Relaxed structures from a DFT study of chd adsorbed on Al-terminated Al3Ti(110)

They can include metastable forms and reference structures, such as a clean host or a free molecule. Learned potentials proposed many of the starting structures, and made any amorphous part.

A slab (Al66C6H8Ti18), relaxed in rev-vdW-DF2 with the first 48 atoms held:
98
Lattice="10.842 0 0 -2.7105 12.9145 0 0 0 25" pbc="T T F"
Al 1.355 2.152 6
Al 4.066 2.152 6
Al 6.776 2.152 6
Al 9.487 2.152 6
Al -1.355 6.457 6
Al 1.355 6.457 6
Al 4.066 6.457 6
Al 6.776 6.457 6
Al -1.355 10.762 6
Al 1.355 10.762 6
Al 4.066 10.762 6
Al 6.776 10.762 6
Al 0 0 7.355
Ti 2.711 0 7.355
Al 5.421 0 7.355
Ti 8.132 0 7.355
Ti 0 4.305 7.355
Al 2.71 4.305 7.355
Ti 5.421 4.305 7.355
Al 8.132 4.305 7.355
Al 0 8.61 7.355
Ti 2.711 8.61 7.355
Al 5.421 8.61 7.355
Ti 8.131 8.61 7.355
Al 1.355 2.152 8.71
Al 4.066 2.152 8.71
Al 6.776 2.152 8.71
Al 9.487 2.152 8.71
Al -1.355 6.457 8.71
Al 1.355 6.457 8.71
Al 4.066 6.457 8.71
Al 6.776 6.457 8.71
Al -1.355 10.762 8.71
Al 1.355 10.762 8.71
Al 4.066 10.762 8.71
Al 6.776 10.762 8.71
Ti 0 0 10.066
Al 2.711 0 10.066
Ti 5.421 0 10.066
Al 8.132 0 10.066
Al 0 4.305 10.066
Ti 2.71 4.305 10.066
Al 5.421 4.305 10.066
Ti 8.132 4.305 10.066
Ti 0 8.61 10.066
Al 2.711 8.61 10.066
Ti 5.421 8.61 10.066
Al 8.131 8.61 10.066
Al 6.777 2.148 11.408
Al 9.488 2.148 11.406
Al 1.356 2.153 11.405
Al 4.064 2.152 11.407
Al -1.354 6.46 11.406
Al 1.355 6.458 11.405
Al 4.062 6.451 11.409
Al 6.78 6.452 11.41
Al -1.36 10.774 11.44
Al 1.361 10.774 11.439
Al 4.068 10.761 11.372
Al 6.774 10.761 11.373
Ti 0 4.306 12.786
Ti 5.422 4.295 12.79
Ti 2.722 8.613 12.759
Ti 8.12 8.614 12.758
Ti 0 12.908 12.781
Ti 5.422 12.908 12.773
Al 5.422 8.571 12.935
Al 2.716 12.911 12.94
Al 8.128 12.905 12.945
Al 2.709 4.308 12.962
Al 8.132 4.314 12.972
Al 0 8.699 13.007
Al 4.09 10.73 13.992
Al 6.753 10.73 13.994
Al 1.355 2.148 14.057
Al 4.064 2.146 14.058
Al 6.78 2.151 14.062
Al 9.486 2.154 14.061
Al -1.356 6.483 14.051
Al 1.355 6.481 14.052
Al 4.061 6.463 14.066
Al 6.782 6.465 14.067
Al -1.399 10.775 14.231
Al 1.4 10.785 14.226
H 3.802 0.325 16.243
H 1.493 0.262 16.304
C -1.399 11.02 16.398
C 1.425 11.107 16.387
C -0.644 9.822 16.604
C 0.748 9.865 16.602
H 8.371 10.933 16.615
H 2.504 11.091 16.586
H -1.158 8.859 16.663
H 1.322 8.936 16.662
C -0.797 12.335 16.883
C 0.748 12.388 16.858
H -1.142 12.485 17.922
H 1.115 12.592 17.88

A slab (Al66C6H8Ti18), relaxed in rev-vdW-DF2 with the first 48 atoms held:
98
Lattice="10.842 0 0 -2.7105 12.9145 0 0 0 25" pbc="T T F"
Al 1.355 2.152 6
Al 4.066 2.152 6
Al 6.776 2.152 6
Al 9.487 2.152 6
Al -1.355 6.457 6
Al 1.355 6.457 6
Al 4.066 6.457 6
Al 6.776 6.457 6
Al -1.355 10.762 6
Al 1.355 10.762 6
Al 4.066 10.762 6
Al 6.776 10.762 6
Al 0 0 7.355
Ti 2.711 0 7.355
Al 5.421 0 7.355
Ti 8.132 0 7.355
Ti 0 4.305 7.355
Al 2.71 4.305 7.355
Ti 5.421 4.305 7.355
Al 8.132 4.305 7.355
Al 0 8.61 7.355
Ti 2.711 8.61 7.355
Al 5.421 8.61 7.355
Ti 8.131 8.61 7.355
Al 1.355 2.152 8.71
Al 4.066 2.152 8.71
Al 6.776 2.152 8.71
Al 9.487 2.152 8.71
Al -1.355 6.457 8.71
Al 1.355 6.457 8.71
Al 4.066 6.457 8.71
Al 6.776 6.457 8.71
Al -1.355 10.762 8.71
Al 1.355 10.762 8.71
Al 4.066 10.762 8.71
Al 6.776 10.762 8.71
Ti 0 0 10.066
Al 2.711 0 10.066
Ti 5.421 0 10.066
Al 8.132 0 10.066
Al 0 4.305 10.066
Ti 2.71 4.305 10.066
Al 5.421 4.305 10.066
Ti 8.132 4.305 10.066
Ti 0 8.61 10.066
Al 2.711 8.61 10.066
Ti 5.421 8.61 10.066
Al 8.131 8.61 10.066
Al 1.357 2.156 11.408
Al 4.065 2.153 11.407
Al 6.779 2.152 11.412
Al 9.486 2.155 11.408
Al -1.356 6.456 11.41
Al 1.356 6.459 11.412
Al 4.064 6.459 11.405
Al 6.777 6.457 11.408
Al -1.357 10.764 11.395
Al 1.35 10.76 11.391
Al 4.072 10.761 11.401
Al 6.777 10.764 11.386
Ti 2.706 -0.001 12.769
Ti 8.14 -0.001 12.772
Ti 0.001 4.305 12.784
Ti 5.422 4.305 12.778
Ti 2.709 8.62 12.768
Ti 8.132 8.605 12.775
Al 0.002 0.017 12.951
Al 2.71 4.307 12.96
Al 8.131 4.303 12.958
Al 0.004 8.613 12.975
Al 5.415 8.623 12.972
Al 2.711 12.878 13.001
Al 4.069 2.156 14.05
Al -1.367 10.77 14.027
Al 6.801 10.769 14.011
Al 1.362 2.149 14.062
Al 9.483 2.149 14.062
Al 6.772 2.153 14.059
Al -1.353 6.453 14.065
Al 1.36 6.461 14.061
Al 4.062 6.458 14.051
Al 6.775 6.453 14.061
Al 1.333 10.759 14.104
Al 4.092 10.757 14.142
H 4.887 0.316 15.952
H 3.757 8.931 16.28
C 3.385 9.946 16.434
H 1.299 9.27 16.477
C 1.948 10.149 16.515
C 4.257 10.991 16.643
H 7.102 0.224 16.683
H 5.325 10.779 16.732
C 1.426 11.396 16.732
H 0.348 11.518 16.854
C 2.285 12.616 16.872
C 3.78 12.333 17.125
H 4.59 0.339 17.674
H 3.99 12.364 18.212

A slab (Al66C6H8Ti18), relaxed in rev-vdW-DF2 with the first 48 atoms held:
98
Lattice="10.842 0 0 -2.7105 12.9145 0 0 0 25" pbc="T T F"
Al 1.355 2.152 6
Al 4.066 2.152 6
Al 6.776 2.152 6
Al 9.487 2.152 6
Al -1.355 6.457 6
Al 1.355 6.457 6
Al 4.066 6.457 6
Al 6.776 6.457 6
Al -1.355 10.762 6
Al 1.355 10.762 6
Al 4.066 10.762 6
Al 6.776 10.762 6
Al 0 0 7.355
Ti 2.711 0 7.355
Al 5.421 0 7.355
Ti 8.132 0 7.355
Ti 0 4.305 7.355
Al 2.71 4.305 7.355
Ti 5.421 4.305 7.355
Al 8.132 4.305 7.355
Al 0 8.61 7.355
Ti 2.711 8.61 7.355
Al 5.421 8.61 7.355
Ti 8.131 8.61 7.355
Al 1.355 2.152 8.71
Al 4.066 2.152 8.71
Al 6.776 2.152 8.71
Al 9.487 2.152 8.71
Al -1.355 6.457 8.71
Al 1.355 6.457 8.71
Al 4.066 6.457 8.71
Al 6.776 6.457 8.71
Al -1.355 10.762 8.71
Al 1.355 10.762 8.71
Al 4.066 10.762 8.71
Al 6.776 10.762 8.71
Ti 0 0 10.066
Al 2.711 0 10.066
Ti 5.421 0 10.066
Al 8.132 0 10.066
Al 0 4.305 10.066
Ti 2.71 4.305 10.066
Al 5.421 4.305 10.066
Ti 8.132 4.305 10.066
Ti 0 8.61 10.066
Al 2.711 8.61 10.066
Ti 5.421 8.61 10.066
Al 8.131 8.61 10.066
Al 1.357 2.156 11.408
Al 4.065 2.153 11.407
Al 6.779 2.152 11.412
Al 9.486 2.155 11.408
Al 1.356 6.459 11.411
Al 4.064 6.459 11.406
Al 6.776 6.457 11.408
Al 9.486 6.456 11.41
Al -1.357 10.764 11.396
Al 1.35 10.76 11.391
Al 4.072 10.761 11.4
Al 6.778 10.764 11.387
Ti 0.001 4.305 12.784
Ti 5.421 4.305 12.778
Ti 2.71 8.62 12.768
Ti 8.132 8.605 12.775
Ti -0.005 12.913 12.769
Ti 5.429 12.913 12.773
Al 0.002 0.016 12.951
Al 2.71 4.307 12.96
Al 8.131 4.303 12.959
Al 0.004 8.612 12.973
Al 5.416 8.623 12.973
Al 2.71 12.878 13.001
Al -1.366 10.769 14.028
Al 6.8 10.769 14.012
Al 1.362 2.149 14.062
Al 9.483 2.148 14.062
Al 4.069 2.156 14.051
Al 6.772 2.153 14.059
Al -1.353 6.453 14.065
Al 1.36 6.46 14.061
Al 4.062 6.459 14.052
Al 6.775 6.453 14.061
Al 1.334 10.754 14.101
Al 4.09 10.76 14.14
H 4.79 0.292 15.967
H 3.83 8.966 16.296
C 3.419 9.967 16.446
H 1.359 9.214 16.482
C 1.975 10.117 16.527
H 7.013 0.278 16.675
H 5.326 10.875 16.742
C 4.249 11.042 16.659
C 1.406 11.342 16.746
H 0.324 11.422 16.871
C 2.218 12.595 16.885
C 3.725 12.369 17.13
H 4.502 0.3 17.691
H 3.942 12.421 18.214

A slab (Al66C6H8Ti18), relaxed in rev-vdW-DF2 with the first 48 atoms held:
98
Lattice="10.842 0 0 -2.7105 12.9145 0 0 0 25" pbc="T T F"
Al 1.355 2.152 6
Al 4.066 2.152 6
Al 6.776 2.152 6
Al 9.487 2.152 6
Al -1.355 6.457 6
Al 1.355 6.457 6
Al 4.066 6.457 6
Al 6.776 6.457 6
Al -1.355 10.762 6
Al 1.355 10.762 6
Al 4.066 10.762 6
Al 6.776 10.762 6
Al 0 0 7.355
Ti 2.711 0 7.355
Al 5.421 0 7.355
Ti 8.132 0 7.355
Ti 0 4.305 7.355
Al 2.71 4.305 7.355
Ti 5.421 4.305 7.355
Al 8.132 4.305 7.355
Al 0 8.61 7.355
Ti 2.711 8.61 7.355
Al 5.421 8.61 7.355
Ti 8.131 8.61 7.355
Al 1.355 2.152 8.71
Al 4.066 2.152 8.71
Al 6.776 2.152 8.71
Al 9.487 2.152 8.71
Al -1.355 6.457 8.71
Al 1.355 6.457 8.71
Al 4.066 6.457 8.71
Al 6.776 6.457 8.71
Al -1.355 10.762 8.71
Al 1.355 10.762 8.71
Al 4.066 10.762 8.71
Al 6.776 10.762 8.71
Ti 0 0 10.066
Al 2.711 0 10.066
Ti 5.421 0 10.066
Al 8.132 0 10.066
Al 0 4.305 10.066
Ti 2.71 4.305 10.066
Al 5.421 4.305 10.066
Ti 8.132 4.305 10.066
Ti 0 8.61 10.066
Al 2.711 8.61 10.066
Ti 5.421 8.61 10.066
Al 8.131 8.61 10.066
Al 1.359 2.159 11.409
Al 4.066 2.151 11.405
Al 6.776 2.15 11.406
Al 9.483 2.158 11.41
Al -1.355 6.462 11.408
Al 1.357 6.457 11.408
Al 4.064 6.457 11.404
Al 6.775 6.462 11.406
Al 4.07 10.75 11.439
Al -1.357 10.763 11.372
Al 1.35 10.751 11.44
Al 6.779 10.763 11.372
Ti -0.001 4.314 12.79
Ti 5.421 4.303 12.786
Ti 2.71 8.616 12.781
Ti 8.132 8.617 12.773
Ti -0.012 12.913 12.758
Ti 5.433 12.909 12.759
Al -0.001 0.039 12.935
Al -0.004 8.617 12.945
Al 5.426 8.616 12.941
Al 2.711 4.302 12.962
Al 8.131 4.296 12.972
Al 2.711 12.825 13.006
Al -1.38 10.794 13.992
Al 6.799 10.794 13.993
Al 1.36 2.147 14.066
Al 4.066 2.129 14.051
Al 6.777 2.126 14.051
Al 9.481 2.145 14.068
Al 1.357 6.465 14.059
Al 4.066 6.461 14.057
Al 6.777 6.456 14.062
Al 9.483 6.459 14.061
Al 1.311 10.749 14.228
Al 4.109 10.742 14.229
H 1.521 8.34 16.278
H 3.831 8.298 16.273
C 4.128 10.439 16.391
C 1.303 10.49 16.395
H 5.206 10.471 16.596
H 0.229 10.564 16.608
C 2.042 11.698 16.604
C 3.434 11.674 16.602
H 3.997 12.609 16.661
H 1.514 12.654 16.663
C 1.92 9.18 16.873
C 3.465 9.153 16.869
H 1.562 9.011 17.905
H 3.822 8.97 17.899

A slab (Al66C6H8Ti18), relaxed in rev-vdW-DF2 with the first 48 atoms held:
98
Lattice="10.842 0 0 -2.7105 12.9145 0 0 0 25" pbc="T T F"
Al 1.355 2.152 6
Al 4.066 2.152 6
Al 6.776 2.152 6
Al 9.487 2.152 6
Al -1.355 6.457 6
Al 1.355 6.457 6
Al 4.066 6.457 6
Al 6.776 6.457 6
Al -1.355 10.762 6
Al 1.355 10.762 6
Al 4.066 10.762 6
Al 6.776 10.762 6
Al 0 0 7.355
Ti 2.711 0 7.355
Al 5.421 0 7.355
Ti 8.132 0 7.355
Ti 0 4.305 7.355
Al 2.71 4.305 7.355
Ti 5.421 4.305 7.355
Al 8.132 4.305 7.355
Al 0 8.61 7.355
Ti 2.711 8.61 7.355
Al 5.421 8.61 7.355
Ti 8.131 8.61 7.355
Al 1.355 2.152 8.71
Al 4.066 2.152 8.71
Al 6.776 2.152 8.71
Al 9.487 2.152 8.71
Al -1.355 6.457 8.71
Al 1.355 6.457 8.71
Al 4.066 6.457 8.71
Al 6.776 6.457 8.71
Al -1.355 10.762 8.71
Al 1.355 10.762 8.71
Al 4.066 10.762 8.71
Al 6.776 10.762 8.71
Ti 0 0 10.066
Al 2.711 0 10.066
Ti 5.421 0 10.066
Al 8.132 0 10.066
Al 0 4.305 10.066
Ti 2.71 4.305 10.066
Al 5.421 4.305 10.066
Ti 8.132 4.305 10.066
Ti 0 8.61 10.066
Al 2.711 8.61 10.066
Ti 5.421 8.61 10.066
Al 8.131 8.61 10.066
Al 1.351 2.154 11.368
Al 9.489 2.154 11.368
Al -1.353 6.457 11.407
Al 1.354 6.458 11.408
Al 4.064 6.457 11.406
Al 6.776 6.457 11.406
Al -1.353 10.758 11.409
Al 1.354 10.768 11.405
Al 4.066 10.768 11.407
Al 6.774 10.758 11.408
Al 4.06 2.154 11.456
Al 6.782 2.156 11.46
Ti 5.419 4.322 12.742
Ti 0 4.304 12.768
Ti 2.709 8.618 12.787
Ti 8.132 8.606 12.787
Ti -0.016 12.909 12.75
Ti 5.435 12.91 12.754
Al 8.131 12.881 12.944
Al 5.421 0.081 12.98
Al 2.721 4.279 12.972
Al 8.121 4.282 12.962
Al 0 8.614 12.971
Al 5.419 8.613 12.97
Al 1.335 2.133 13.988
Al 9.506 2.132 13.987
Al 4.068 6.446 14.058
Al 6.771 6.44 14.058
Al 1.355 6.459 14.061
Al 9.486 6.453 14.059
Al -1.352 10.768 14.066
Al 1.352 10.798 14.054
Al 4.066 10.796 14.057
Al 6.772 10.767 14.065
Al 4.039 2.174 14.269
Al 6.803 2.192 14.268
H 1.774 12.91 16.206
C 4.051 2.122 16.407
C 6.846 2.279 16.395
H 6.788 0.102 16.5
H 7.917 2.394 16.616
H 2.979 2.105 16.651
C 4.698 3.375 16.748
C 6.068 3.459 16.727
C 4.756 0.837 16.869
H 4.089 4.267 16.915
H 6.569 4.419 16.878
C 6.294 0.968 16.974
H 4.354 0.569 17.863
H 6.581 0.938 18.041
